Relaxed structures: Pm-3m ScAl3(100) on Fm-3m LiF(100)

1 cell of ScAl3(100) on 2 of LiF(100), with [001] along [001]; the film is strained by −2.8% and −2.8% in the plane and +1.8% along its normal. The learned potential PET-MAD placed the film on the substrate, for up to three pairs of terminations. DFT then relaxed up to 6 Å on each side of the interface, with the rest of the substrate held and the rest of the film rigid, and the same atoms of each slab alone.

The interface (9 Al, 18 F, 18 Li and 3 Sc atoms), relaxed in r2SCAN+rVV10:
48
Lattice="2.8046 2.8046 0 -2.8046 2.8046 0 0 0 43.2" pbc="T T F"
F -1.398 1.402 6.965
Li -2.803 2.803 7.047
Li 0.001 2.803 7.047
F -1.398 4.207 6.965
Li -1.398 1.404 8.981
F -2.802 2.804 8.992
F 0.003 2.804 8.992
Li -1.398 4.209 8.981
Li 0 0 10.981
F -1.402 1.402 10.981
F 1.402 1.402 10.981
Li 0 2.805 10.981
F 0 0 12.964
Li -1.402 1.402 12.964
Li 1.402 1.402 12.964
F 0 2.805 12.964
Li 0 0 14.947
F -1.402 1.402 14.947
F 1.402 1.402 14.947
Li 0 2.805 14.947
F 0 0 16.93
Li -1.402 1.402 16.93
Li 1.402 1.402 16.93
F 0 2.805 16.93
F -1.402 1.403 18.919
F 1.402 1.403 18.919
Li -0.002 2.804 18.919
Li 2.803 2.804 18.917
F 0 0.001 20.938
Li 1.401 1.404 20.874
F 0 2.805 20.937
Li 1.401 4.207 20.941
F -1.402 1.403 22.798
Li -0.001 2.806 23.058
Li 2.803 2.805 23.058
F 1.403 1.402 23.37
Sc -1.402 4.206 25.694
Al 1.403 4.206 25.956
Al 0.001 2.803 27.882
Al 0.001 5.608 27.882
Sc -1.401 4.205 29.984
Al 1.403 4.205 29.986
Al -2.804 2.803 32.069
Al 0.001 2.803 32.068
Sc 1.401 1.401 34.121
Al 1.402 4.205 34.188
Al 0.001 0.001 36.276
Al 0.001 2.807 36.281

The strained slab of Pm-3m ScAl3(100) alone (9 Al and 3 Sc atoms), relaxed in r2SCAN+rVV10:
12
Lattice="2.8046 2.8046 0 -2.8046 2.8046 0 0 0 24" pbc="T T F"
Sc -1.399 4.199 6.706
Al 1.406 4.199 6.847
Al 0.003 2.797 8.819
Al 0.003 5.602 8.819
Sc -1.399 4.199 10.91
Al 1.405 4.199 10.916
Al 0.004 2.796 13.001
Al 0.004 5.602 13.002
Sc -1.401 4.2 15.053
Al 1.404 4.199 15.12
Al 0.003 2.8 17.213
Al 0.003 5.604 17.209

The interface (9 Al, 18 F, 18 Li and 3 Sc atoms), relaxed in r2SCAN+rVV10:
48
Lattice="2.8046 2.8046 0 -2.8046 2.8046 0 0 0 43.2" pbc="T T F"
F -1.398 1.402 7.263
Li -2.803 2.803 7.345
Li 0.001 2.803 7.345
F -1.398 4.207 7.263
Li -1.398 1.404 9.278
F -2.802 2.804 9.289
F 0.003 2.804 9.289
Li -1.398 4.209 9.278
Li 0 0 11.278
F -1.402 1.402 11.278
F 1.402 1.402 11.278
Li 0 2.805 11.278
F 0 0 13.261
Li -1.402 1.402 13.261
Li 1.402 1.402 13.261
F 0 2.805 13.261
Li 0 0 15.245
F -1.402 1.402 15.245
F 1.402 1.402 15.245
Li 0 2.805 15.245
F 0 0 17.228
Li -1.402 1.402 17.228
Li 1.402 1.402 17.228
F 0 2.805 17.228
F 1.402 1.402 19.216
Li -0.001 2.804 19.216
Li 2.804 2.804 19.22
F 1.402 4.207 19.216
F 0 2.804 21.199
Li -1.403 4.206 21.209
Li 1.402 4.206 21.21
F 0 5.608 21.204
Li 0 2.803 23.159
F -1.403 4.206 23.201
F 1.402 4.206 23.204
Li 0 5.608 23.212
Al -1.402 1.402 26.139
Al 1.403 1.403 26.14
Al 0 0 28.221
Sc 0 2.805 28.276
Al -1.403 1.403 30.383
Al 1.402 1.403 30.383
Al 0 0 32.469
Sc -0.001 2.805 32.48
Al -1.405 1.409 34.572
Al 1.403 1.409 34.573
Al -0.003 0.008 36.627
Sc -0.004 2.811 36.625

The strained slab of Pm-3m ScAl3(100) alone (9 Al and 3 Sc atoms), relaxed in r2SCAN+rVV10:
12
Lattice="2.8046 2.8046 0 -2.8046 2.8046 0 0 0 24" pbc="T T F"
Al -1.398 1.405 6.746
Al -1.398 4.209 6.747
Al -2.8 2.807 8.808
Sc 0.004 2.807 8.888
Al -1.398 1.405 10.978
Al -1.398 4.209 10.978
Al -2.8 2.807 13.059
Sc 0.004 2.807 13.07
Al -1.4 1.411 15.162
Al 1.407 1.411 15.163
Al 0.002 0.01 17.216
Sc 0 2.813 17.214
